Relaxed point defects in Hf2Al3C4 (P63/mmc)

Each is one defect in a periodic cell, named by the atoms that it adds and removes. Nearby atoms may have rearranged, and its site needn't be the most stable one. Unless it was free, the lattice is the bulk crystal's, which may come from another functional.

One interstitial C atom (Al42C57Hf28), relaxed in r2SCAN with the lattice free:
127
Lattice="8.3367 -2.8545 -0.0226 1.6408 -8.6402 0.0132 0.0772 0.0489 -22.1211" pbc="T T T"
Hf 8.412 -10.491 -20.863
Hf 3.396 -7.622 -20.88
Hf 6.727 -7.623 -20.86
Hf 1.743 -4.747 -20.859
Hf 5.062 -4.746 -20.868
Hf 8.406 -4.717 -20.865
Hf 3.403 -1.846 -20.877
C 1.751 -6.671 -19.393
C 5.064 -6.659 -19.398
C 1.757 -0.884 -19.404
C 6.736 -9.516 -19.269
C 8.416 -6.642 -19.309
C 3.403 -3.784 -19.284
C 6.775 -3.767 -19.283
Al 5.087 -2.816 -18.679
Al 8.473 -8.581 -18.644
Al 1.794 -8.549 -18.594
Al 5.015 -8.543 -18.62
Al 3.405 -5.755 -18.621
Al 6.704 -5.722 -18.646
Al 1.74 -2.758 -18.633
Al 6.749 -9.525 -16.829
Al 8.423 -6.636 -16.768
Al 3.422 -3.768 -16.799
Al 6.775 -3.753 -16.82
C 1.737 -8.578 -16.593
C 5.083 -8.572 -16.628
C 8.408 -8.558 -16.638
C 3.419 -5.69 -16.631
C 6.759 -5.674 -16.642
C 1.752 -2.82 -16.629
C 5.095 -2.809 -16.648
Al 1.747 -6.653 -16.374
Al 5.095 -6.643 -16.428
Al 1.768 -0.894 -16.386
Al 10.026 -11.458 -14.579
Al 5.176 -8.63 -14.635
Al 8.356 -8.545 -14.623
Al 3.421 -5.587 -14.639
Al 6.81 -5.636 -14.63
Al 1.748 -2.868 -14.614
Al 5.098 -2.812 -14.643
C 1.752 -6.614 -14.055
C 5.129 -6.625 -14.06
C 1.799 -0.907 -14.069
C 8.41 -6.632 -13.858
C 3.422 -3.75 -13.853
C 6.764 -9.561 -13.832
C 6.746 -3.759 -13.824
Hf 3.58 -7.511 -12.54
Hf 6.752 -7.631 -12.35
Hf 1.71 -4.742 -12.376
Hf 3.411 -1.879 -12.387
Hf 8.324 -10.534 -12.318
Hf 8.342 -4.773 -12.318
Hf 5.038 -4.724 -12.348
C 2.107 -8.373 -11.5
C 5.076 -8.601 -11.108
C 8.381 -8.612 -11.082
C 3.39 -5.693 -11.114
C 1.676 -2.834 -11.081
C 4.981 -2.845 -11.055
C 6.667 -5.753 -11.049
C 7.95 -3.073 -10.663
Hf 6.646 -9.567 -9.776
Hf 1.715 -6.673 -9.845
Hf 5.018 -6.722 -9.815
Hf 8.347 -6.704 -9.787
Hf 3.305 -3.815 -9.813
Hf 1.732 -0.912 -9.845
Hf 6.476 -3.935 -9.623
C 3.31 -7.687 -8.339
C 6.634 -7.697 -8.311
C 1.646 -4.814 -8.305
C 3.292 -1.885 -8.331
C 8.257 -10.539 -8.094
C 4.928 -4.821 -8.103
C 8.305 -4.832 -8.108
Al 0.031 0.012 -7.584
Al 4.959 -8.634 -7.52
Al 8.308 -8.578 -7.549
Al 6.636 -5.859 -7.524
Al 3.247 -5.81 -7.533
Al 1.7 -2.901 -7.54
Al 4.88 -2.817 -7.528
Al 8.289 -10.552 -5.777
Al 8.31 -4.793 -5.789
Al 4.961 -4.803 -5.735
C 8.319 -2.868 -5.571
C 4.961 -8.637 -5.515
C 8.304 -8.626 -5.534
C 3.297 -5.772 -5.521
C 6.637 -5.756 -5.532
C 1.648 -2.888 -5.525
C 4.974 -2.874 -5.535
Al 6.634 -7.678 -5.364
Al 1.634 -4.81 -5.395
Al 3.282 -7.693 -5.343
Al 3.307 -1.921 -5.335
Al 8.263 -2.897 -3.569
Al 8.316 -8.688 -3.531
Al 4.97 -8.63 -3.484
Al 3.353 -5.724 -3.517
Al 6.652 -5.691 -3.542
Al 1.583 -2.865 -3.519
Al 5.041 -2.903 -3.543
C 3.282 -7.679 -2.88
C 6.654 -7.662 -2.879
C 1.64 -4.804 -2.855
C 3.321 -1.931 -2.894
C 8.3 -10.562 -2.759
C 4.993 -4.787 -2.765
C 8.305 -4.775 -2.77
Hf 6.654 -9.6 -1.286
Hf 1.65 -6.729 -1.298
Hf 4.994 -6.7 -1.295
Hf 8.314 -6.699 -1.304
Hf 3.329 -3.823 -1.303
Hf 6.66 -3.824 -1.283
Hf 1.645 -0.955 -1.3
C 4.986 -8.631 -0.029
C 8.321 -8.62 -0.025
C 3.32 -5.746 -0.029
C 6.659 -5.749 -0.012
C 1.659 -2.875 -0.017
C 4.994 -2.864 -0.013
C 0.001 0 -0.016
